Relaxed point defects in ScGaO3 (R3c)

Each is one defect in a periodic cell, named by the atoms that it adds and removes. Nearby atoms may have rearranged, and its site needn't be the most stable one. Unless it was free, the lattice is the bulk crystal's, which may come from another functional.

Ga in place of one O atom (Ga17O47Sc16, charge +4, atomic moments summing to 0.6 μB), loosely relaxed in r2SCAN:
80
Lattice="-5.1689 -8.9528 0 -10.3378 0 0 -5.1689 -2.9843 -9.161" pbc="T T T"
Ga -7.779 -7.466 -9.084
Ga -12.945 -7.437 -9.074
Ga -10.315 -2.964 -9.087
O -6.068 -4.319 -8.358
O -13.914 -3.08 -8.35
O -16.12 -10.34 -8.206
O -8.898 -8.886 -8.233
O -14.018 -8.753 -8.198
O -11.234 -7.766 -8.206
O -16.449 -7.716 -8.198
O -8.407 -5.861 -8.211
O -13.592 -5.814 -8.2
O -11.402 -4.307 -8.203
O -8.578 -3.193 -8.204
Sc -18.03 -10.405 -7.519
Sc -15.517 -6.04 -7.508
Sc -10.359 -5.951 -7.469
Sc -13.074 -10.369 -7.441
Ga -5.198 -2.977 -7.245
Ga -15.551 -8.923 -6.813
Ga -10.34 -8.839 -6.762
Ga -12.893 -4.471 -6.809
Ga -7.803 -4.496 -6.815
O -9.539 -10.495 -6.164
O -14.725 -4.417 -6.108
O -6.848 -2.909 -6.129
O -12.056 -9.189 -5.971
O -6.693 -5.804 -5.961
O -9.471 -4.694 -5.953
O -12.306 -2.845 -5.96
O -14.462 -10.305 -5.931
O -17.275 -9.171 -5.94
O -14.869 -7.318 -5.927
O -9.687 -7.319 -5.927
O -11.881 -5.814 -5.943
Sc -12.918 -7.415 -5.196
Sc -7.778 -7.418 -5.188
Sc -10.35 -3.005 -5.206
Sc -5.168 -2.973 -4.732
Ga -12.926 -10.385 -4.494
Ga -5.222 -5.968 -4.53
Ga -10.342 -5.949 -4.51
Ga -12.867 -1.486 -4.513
O -8.718 -2.902 -3.759
O -8.491 -8.881 -3.74
O -13.571 -8.79 -3.701
O -6.271 -7.319 -3.693
O -13.822 -6.09 -3.73
O -11.176 -1.728 -3.704
O -11.401 -7.304 -3.646
O -8.643 -6.18 -3.632
O -10.99 -4.359 -3.648
O -5.83 -4.434 -3.516
O -3.572 -2.788 -3.539
O -6.111 -1.667 -3.515
Sc -15.511 -8.925 -3.171
Sc -12.884 -4.464 -2.858
Sc -10.348 -8.879 -2.841
Sc -7.789 -4.492 -2.833
Ga -12.923 -7.435 -2.267
Ga -7.769 -7.447 -2.265
Ga -10.331 -2.984 -2.279
Ga -5.18 -2.927 -2.024
O -9.552 -1.373 -1.578
O -6.731 -8.894 -1.518
O -14.715 -7.589 -1.525
O -11.916 -8.776 -1.325
O -9.447 -7.663 -1.34
O -12.302 -5.861 -1.336
O -7.101 -5.933 -1.277
O -9.298 -4.321 -1.337
O -4.097 -4.283 -1.301
O -11.998 -3.178 -1.333
O -6.87 -3.229 -1.267
O -4.523 -1.341 -1.284
Sc -5.15 -5.866 -0.689
Sc -10.354 -5.952 -0.615
Sc -7.715 -1.479 -0.604
Sc -2.591 -1.507 -0.609
Ga -15.469 -8.999 -0.496

Ga in place of one O atom (Ga17O47Sc16, charge -2, atomic moments summing to 0.7 μB), loosely relaxed in r2SCAN:
80
Lattice="-5.1689 -8.9528 0 -10.3378 0 0 -5.1689 -2.9843 -9.161" pbc="T T T"
Ga -15.51 -11.907 -9.116
Ga -12.924 -7.487 -9.136
O -8.599 -8.766 -8.342
O -16.323 -7.638 -8.272
O -11.235 -7.585 -8.264
O -13.576 -5.894 -8.27
O -8.47 -5.883 -8.254
O -6.277 -4.581 -8.343
O -11.273 -4.384 -8.279
O -13.556 -3.265 -8.26
O -16.195 -10.34 -8.226
O -13.967 -8.834 -8.215
O -8.629 -3.2 -8.234
Ga -10.662 -10.87 -7.653
Sc -15.468 -5.952 -7.471
Sc -10.338 -5.954 -7.48
Sc -18.18 -10.393 -7.404
Sc -13.084 -10.466 -7.305
Ga -15.548 -8.912 -6.854
Ga -7.762 -4.499 -6.848
Ga -12.916 -4.431 -6.834
Ga -10.51 -8.837 -6.716
O -6.735 -5.854 -5.954
O -11.909 -5.823 -5.959
O -14.643 -4.656 -5.959
O -14.585 -10.267 -5.858
O -17.187 -9.103 -5.935
O -14.861 -7.35 -5.935
O -9.709 -7.345 -5.912
O -9.484 -4.714 -5.943
O -12.211 -2.893 -5.922
O -12.203 -9.111 -5.806
O -9.162 -10.22 -5.7
O -7.349 -2.983 -5.714
Sc -7.771 -7.467 -5.181
Sc -12.976 -7.384 -5.162
Sc -10.336 -3.005 -5.175
Sc -5.246 -2.908 -5.235
Ga -5.19 -5.91 -4.564
Ga -10.348 -5.953 -4.535
Ga -2.583 -1.5 -4.455
Ga -7.799 -1.488 -4.44
O -11.376 -7.337 -3.667
O -6.226 -7.29 -3.694
O -13.814 -6.135 -3.697
O -11.016 -4.384 -3.661
O -5.856 -4.374 -3.663
O -11.219 -1.72 -3.65
O -13.595 -8.836 -3.631
O -8.404 -8.797 -3.609
O -8.646 -6.16 -3.646
O -8.845 -2.862 -3.569
O -3.643 -2.878 -3.621
O -6.076 -1.685 -3.63
Sc -15.526 -8.905 -3.039
Sc -10.325 -8.954 -2.896
Sc -12.939 -4.476 -2.908
Sc -7.739 -4.48 -2.894
Ga -12.897 -7.445 -2.263
Ga -10.33 -3.002 -2.25
Ga -5.152 -3.017 -2.267
Ga -7.744 -7.449 -2.236
O -6.736 -8.935 -1.525
O -14.633 -7.622 -1.549
O -11.86 -8.813 -1.388
O -12.182 -5.862 -1.448
O -9.295 -4.381 -1.366
O -4.108 -4.361 -1.377
O -12.042 -3.187 -1.4
O -6.864 -3.221 -1.396
O -9.592 -1.405 -1.439
O -4.517 -1.398 -1.394
O -9.449 -7.678 -1.345
O -7.05 -5.901 -1.34
Sc -10.335 -5.98 -0.59
Sc -7.665 -1.501 -0.591
Sc -2.622 -1.498 -0.611
Sc -5.082 -6.01 -0.488
Ga -10.326 -0.145 -0.25
Ga -12.848 -4.411 -0.004
